Relaxed structures: In0.25Al0.75N/Al0.25Ga0.75N on GaN(0001)

Each layer is strained to the substrate's lattice, and an alloy is one quasirandom cell.

A superlattice of the two layers (Al24Ga18In6N48), relaxed in r2SCAN:
96
Lattice="6.364 0 0 -3.182 5.5114 0 0 0 30.9689" pbc="T T T"
N 1.738 0.871 0.624
N 4.649 0.871 0.645
N 0.012 3.842 0.602
N 3.19 3.681 0.724
Al -1.576 4.628 1.25
Al 3.187 1.837 1.31
In 0.018 1.853 1.276
Al 1.597 4.623 1.269
N -1.684 4.692 3.136
N 1.707 4.678 3.173
N 3.184 1.84 3.262
N 0.024 1.724 3.372
Al 3.211 3.715 3.787
Al 1.588 0.902 3.903
Al 4.797 0.925 3.865
In -0.009 3.718 3.959
N 4.912 0.989 5.738
N 3.346 3.768 5.67
N 1.486 0.839 5.84
N -0.109 3.607 6.088
Al 0.003 1.805 6.546
In 3.197 1.863 6.514
Al -1.61 4.599 6.549
In 1.66 4.604 6.584
N -0.016 1.811 8.518
N -1.634 4.587 8.487
N 3.175 1.848 8.652
N 1.598 4.585 8.708
Al 1.588 0.896 9.127
Al -0.034 3.679 9.117
Al 4.751 0.915 9.181
Al 3.186 3.67 9.215
N 1.706 0.839 11.002
N 4.635 0.859 11.041
N -0.029 3.811 11.024
N 3.179 3.661 11.112
Al 1.579 4.605 11.649
In -0.002 1.823 11.705
Al 3.166 1.815 11.695
Al -1.61 4.607 11.676
N 3.165 1.823 13.646
N -1.724 4.672 13.567
N 1.697 4.666 13.551
N -0.011 1.691 13.802
Al 3.167 3.684 14.208
Al 1.583 0.897 14.299
Al 4.754 0.894 14.284
In -0.012 3.709 14.317
N 3.172 3.666 16.135
N 1.555 0.909 16.209
N 4.788 0.909 16.198
N -0.01 3.621 16.422
Ga 3.174 1.827 16.824
Al -0.012 1.794 16.866
Ga -1.625 4.581 16.893
Ga 1.606 4.583 16.888
N -0.009 1.841 18.775
N 3.179 1.828 18.781
N -1.579 4.559 18.845
N 1.568 4.562 18.836
Ga 1.584 0.91 19.426
Ga 4.768 0.906 19.437
Al -0.003 3.649 19.396
Ga 3.174 3.654 19.461
N 0.035 3.682 21.304
N 1.627 0.934 21.377
N 4.734 0.893 21.397
N 3.146 3.642 21.416
Ga -0.002 1.837 21.971
Al 3.182 1.827 21.99
Ga -1.579 4.582 21.971
Al 1.58 4.583 21.965
N 0 1.839 23.918
N 3.182 1.83 23.885
N -1.583 4.593 23.924
N 1.582 4.593 23.865
Ga 4.774 0.914 24.541
Ga 3.175 3.675 24.516
Ga 1.59 0.923 24.553
Ga 0.007 3.673 24.554
N 1.555 0.947 26.516
N 4.816 0.943 26.507
N 0.006 3.639 26.509
N 3.182 3.686 26.466
Al 0.002 1.849 27.134
Ga 3.187 1.851 27.097
Ga -1.59 4.595 27.112
Ga 1.597 4.597 27.119
N 3.191 1.865 29.035
N 0.004 1.895 29.055
N -1.559 4.58 29.068
N 1.573 4.582 29.072
Ga 1.616 0.928 29.659
Ga 4.761 0.927 29.672
Al 0.007 3.708 29.676
Ga 3.189 3.684 29.712

A superlattice of the two layers (Al24Ga17In7N48), relaxed in r2SCAN:
96
Lattice="6.364 0 0 -3.182 5.5114 0 0 0 30.9689" pbc="T T T"
N 0.027 1.713 0.617
N -1.684 4.682 0.612
N 1.711 4.666 0.593
N 3.185 1.839 0.674
Al 4.812 0.928 1.22
Al 3.208 3.706 1.209
Al 1.578 0.913 1.275
In 0.001 3.676 1.328
N 4.937 1.014 3.091
N 3.345 3.772 3.073
N 1.481 0.861 3.207
N -0.101 3.618 3.457
Al 0.011 1.823 3.93
In 3.209 1.861 3.878
Al -1.604 4.614 3.913
In 1.661 4.629 3.947
N -1.62 4.604 5.846
N -0.004 1.825 5.888
N 3.19 1.86 6.012
N 1.612 4.603 6.067
Al 1.603 0.911 6.484
Al 4.762 0.929 6.549
Al -0.02 3.697 6.472
Al 3.199 3.684 6.57
N 1.724 0.855 8.35
N 4.649 0.874 8.407
N -0.013 3.83 8.369
N 3.192 3.674 8.467
In 0.02 1.845 9.041
Al -1.591 4.623 9.016
Al 1.59 4.617 9.006
Al 3.176 1.828 9.055
N -1.699 4.688 10.891
N 1.701 4.669 10.91
N 3.17 1.832 11.006
N 0.016 1.715 11.126
Al 3.198 3.706 11.536
Al 4.784 0.915 11.602
Al 1.58 0.894 11.654
In -0.015 3.716 11.69
N 3.331 3.758 13.421
N 4.898 0.976 13.472
N 1.479 0.828 13.579
N -0.118 3.6 13.807
Al -0.007 1.798 14.259
In 3.188 1.848 14.255
Al -1.614 4.588 14.281
In 1.642 4.597 14.327
N -0.021 1.838 16.205
N -1.596 4.557 16.218
N 3.172 1.827 16.382
N 1.552 4.559 16.442
Ga 1.557 0.892 16.903
Al -0.038 3.641 16.876
Ga 4.775 0.914 16.966
Ga 3.185 3.665 16.983
N 0.002 3.668 18.787
N 1.603 0.918 18.858
N 4.729 0.889 18.912
N 3.141 3.64 18.925
Al 1.561 4.571 19.444
Ga -0.013 1.83 19.471
Al 3.165 1.818 19.472
Ga -1.595 4.576 19.476
N 1.567 4.577 21.344
N -0.009 1.828 21.409
N 3.167 1.818 21.366
N -1.595 4.582 21.418
Ga 1.581 0.91 22.039
Ga 4.76 0.899 22.014
Ga -0.004 3.662 22.039
Ga 3.161 3.662 22
N 1.549 0.931 23.994
N 4.807 0.928 23.974
N -0.003 3.628 23.988
N 3.173 3.672 23.951
Al -0.007 1.834 24.594
Ga 3.182 1.832 24.572
Ga -1.595 4.582 24.596
Ga 1.585 4.587 24.597
N 3.19 1.84 26.509
N -0.003 1.879 26.497
N 1.56 4.574 26.548
N -1.556 4.568 26.554
Ga 1.595 0.927 27.124
Ga 4.774 0.922 27.148
Al 0.006 3.669 27.146
Ga 3.181 3.667 27.157
N 0.049 3.698 29.049
N 4.74 0.91 29.105
N 1.646 0.954 29.063
N 3.156 3.649 29.111
Ga 0.018 1.832 29.665
Al 3.188 1.84 29.715
Ga -1.585 4.612 29.658
Al 1.61 4.605 29.677
